Relaxed surfaces of CaSnTi2O6 (Pmc21)

Miller indices refer to the conventional cell with roughly a = 7.7 Å, b = 5.4 Å, c = 5.6 Å. A slab's termination, or an adsorbate's site, needn't be the most stable one. Unless it was free, the lattice is the bulk crystal's, which may come from another functional.

A (100) slab (4 Ca, 24 O, 4 Sn and 8 Ti atoms), relaxed in r2SCAN+rVV10 with the first 18 atoms held:
40
Lattice="5.4948 0 0 0 5.5802 0 0 0 28.5801" pbc="T T F"
O 1.739 0.105 11.356
Ca 1.376 2.503 11.356
O 3.755 2.895 11.356
Ca 4.119 5.293 11.356
O 5.345 1.272 12.929
O 0.15 4.062 12.929
Ti 4.138 2.614 13.213
Ti 1.357 5.404 13.213
O 2.557 1.636 13.379
O 2.938 4.426 13.379
O 1.305 0.164 15.201
Sn 1.536 2.366 15.201
O 4.19 2.954 15.201
Sn 3.959 5.156 15.201
O 2.557 1.636 17.023
O 2.938 4.426 17.023
Ti 4.138 2.614 17.19
Ti 1.357 5.404 17.19
Sn 1.299 2.086 7.294
Sn 4.196 4.876 7.294
O 0.688 0.093 7.707
O 4.807 2.883 7.707
O 2.423 1.756 9.138
O 3.072 4.547 9.138
Ti 4.135 2.572 9.504
Ti 1.36 5.362 9.504
O 5.233 1.208 9.901
O 0.262 3.999 9.901
O 5.349 1.289 17.508
O 0.146 4.079 17.508
O 1.778 0.097 19.059
O 3.717 2.887 19.059
Ca 1.314 2.543 19.191
Ca 4.181 5.333 19.191
O 5.349 1.347 20.678
O 0.146 4.137 20.678
Ti 4.023 2.633 20.844
Ti 1.472 5.423 20.844
O 2.606 1.56 21.146
O 2.888 4.35 21.146

A (100) slab (4 Ca, 24 O, 4 Sn and 8 Ti atoms), relaxed in r2SCAN+rVV10:
40
Lattice="5.4948 0 0 0 5.5802 0 0 0 30.4023" pbc="T T F"
O 1.13 0.018 7.615
Sn 0.945 2.044 7.691
O 2.5 1.783 9.119
O 3.055 4.42 9.329
Ti 1.435 5.296 9.342
O 5.332 1.405 9.579
Ti 4.001 2.787 9.619
O 0.179 4.023 9.832
O 1.76 0.183 11.325
Ca 1.297 2.5 11.327
Ca 4.169 5.382 11.29
O 3.691 2.799 11.373
O 5.35 1.298 12.929
O 0.145 4.086 12.878
Ti 1.383 5.426 13.114
Ti 4.137 2.626 13.304
O 2.569 1.638 13.429
O 2.952 4.433 13.359
O 1.272 0.173 15.203
Sn 1.519 2.384 15.217
O 4.223 2.963 15.199
Sn 3.976 5.174 15.185
O 2.543 1.642 17.043
O 2.926 4.428 16.973
Ti 1.357 5.416 17.098
Ti 4.112 2.636 17.288
O 5.35 1.296 17.525
O 0.145 4.088 17.473
O 1.804 0.009 19.03
Ca 1.326 2.592 19.112
O 3.735 2.973 19.077
Ca 4.198 5.29 19.075
O 5.316 1.233 20.57
O 0.163 4.195 20.824
Ti 1.494 5.577 20.783
O 2.44 1.63 21.073
Ti 4.06 2.506 21.06
O 2.995 4.573 21.283
Sn 4.55 4.834 22.711
O 4.365 2.808 22.787

A (011) slab (6 Ca, 36 O, 6 Sn and 12 Ti atoms), relaxed in r2SCAN+rVV10 with the first 24 atoms held:
60
Lattice="7.6912 0 0 0 7.8315 0 0 0 26.5557" pbc="T T F"
Sn 3.846 6.936 11.215
Ca 0 3.037 11.429
Sn 3.846 3.247 11.446
Ca 0 6.95 11.425
O 1.574 1.066 11.648
O 6.117 1.066 11.648
O 2.023 4.484 11.662
O 5.668 4.484 11.662
O 0 4.427 13.399
O 1.574 6.7 13.393
O 6.117 6.7 13.393
Ti 1.857 0.957 13.451
Ti 5.834 0.957 13.451
Ti 1.857 4.896 13.475
Ti 5.834 4.896 13.475
O 3.846 0.678 13.652
O 3.846 4.691 13.75
O 0 1.025 13.921
O 2.023 2.763 13.891
O 5.668 2.763 13.891
Sn 3.846 2.959 15.13
Ca 0 2.974 15.341
Ca 0 6.893 15.344
Sn 3.846 7.103 15.361
Sn 3.846 7.506 7.649
O 1.873 0.701 7.707
O 5.818 0.701 7.707
Ca 0 3.19 7.776
O 1.462 4.989 7.765
O 6.229 4.989 7.765
Ca 0 6.826 7.881
Ti 1.838 1.058 9.519
Ti 5.853 1.058 9.519
O 1.528 2.86 9.497
O 6.163 2.86 9.497
Ti 1.897 4.897 9.481
Ti 5.794 4.897 9.481
O 0 0.557 9.555
O 3.846 0.831 9.591
O 3.846 4.598 9.689
O 2.099 6.758 9.862
O 5.592 6.758 9.862
O 0 5.073 9.996
O 2.016 0.505 15.534
O 5.675 0.505 15.534
O 1.598 4.942 15.522
O 6.094 4.942 15.522
O 1.786 2.716 17.248
O 5.906 2.716 17.248
O 0 0.625 17.317
Ti 1.868 0.917 17.299
Ti 5.823 0.917 17.299
Ti 1.832 4.777 17.313
Ti 5.86 4.777 17.313
O 3.846 0.66 17.722
O 0 4.707 17.704
O 3.846 4.715 17.765
O 2 6.611 17.794
O 5.691 6.611 17.794
Sn 3.846 6.6 18.949

A (210) slab (8 Ca, 48 O, 8 Sn and 16 Ti atoms), relaxed in r2SCAN+rVV10:
80
Lattice="5.5802 0 0 0 13.4137 0 0 0 28.0054" pbc="T T F"
O 2.535 0.91 7.36
O 2.229 7.686 7.754
Sn 2.134 9.741 8.166
Ca 2.359 3.008 8.458
O 0.052 9.874 8.583
O 0.012 2.764 8.69
Ti 2.62 13.286 8.709
O 3.866 5.043 8.799
Ti 2.563 6.389 8.934
O 1.168 5.225 8.981
O 1.082 12.559 9.415
O 4.016 12.237 9.553
Ti 5.305 4.17 9.699
O 2.854 1.244 9.908
Sn 5.33 8.065 9.939
Ti 5.432 11.139 9.99
Ca 5.294 1.031 10.216
O 3.197 7.616 10.217
O 1.835 10.018 10.437
O 1.499 3.32 10.843
O 4.308 3.133 11.001
O 4.583 9.699 10.981
Ti 2.578 2.071 11.681
Sn 2.218 5.211 11.75
O 0.06 5.474 11.678
Ti 2.674 8.894 11.673
Ca 2.487 12.155 11.683
O 0.11 11.866 11.821
O 1.241 0.88 12.105
O 4.034 0.635 12.25
O 1.224 8.063 12.481
O 4.026 7.796 12.844
Sn 5.126 3.482 12.99
O 2.882 10.23 12.989
Ti 5.411 13.212 13.127
O 2.889 3.274 13.195
Ti 5.373 6.647 13.215
Ca 5.289 9.94 13.25
O 1.641 5.621 13.793
O 1.613 12.353 13.95
O 4.403 5.287 14.056
O 4.431 12.019 14.213
O 0.098 0.952 14.811
Ca 2.499 7.7 14.755
Ti 2.583 10.993 14.791
Ti 2.621 4.428 14.878
Sn 2.336 0.745 15.015
O 0.092 7.41 15.016
O 1.236 9.844 15.162
O 4.014 9.577 15.525
O 1.243 3.591 15.756
O 4.031 3.346 15.901
O 2.9 5.774 16.184
Ti 5.368 2.155 16.324
Ca 5.277 5.485 16.322
Ti 5.464 8.746 16.333
O 2.85 12.166 16.328
Sn 5.008 12.429 16.256
O 1.518 1.093 17.005
O 1.793 7.941 17.025
O 4.29 0.906 17.162
O 4.625 7.622 17.569
Ca 2.504 3.195 17.789
O 0.407 10.024 17.788
Ti 2.642 6.501 18.015
O 0.063 2.982 18.098
Sn 2.54 9.575 18.066
Ti 2.515 0.056 18.307
O 1.226 5.403 18.453
O 3.872 5.081 18.59
O 3.958 12.415 19.025
Ti 5.353 11.251 19.071
O 1.076 12.596 19.206
O 2.803 1.462 19.316
Ti 5.41 4.354 19.297
O 2.842 7.766 19.423
Ca 5.149 1.218 19.548
Sn 4.924 7.899 19.839
O 5.019 9.954 20.251
O 5.325 3.316 20.645
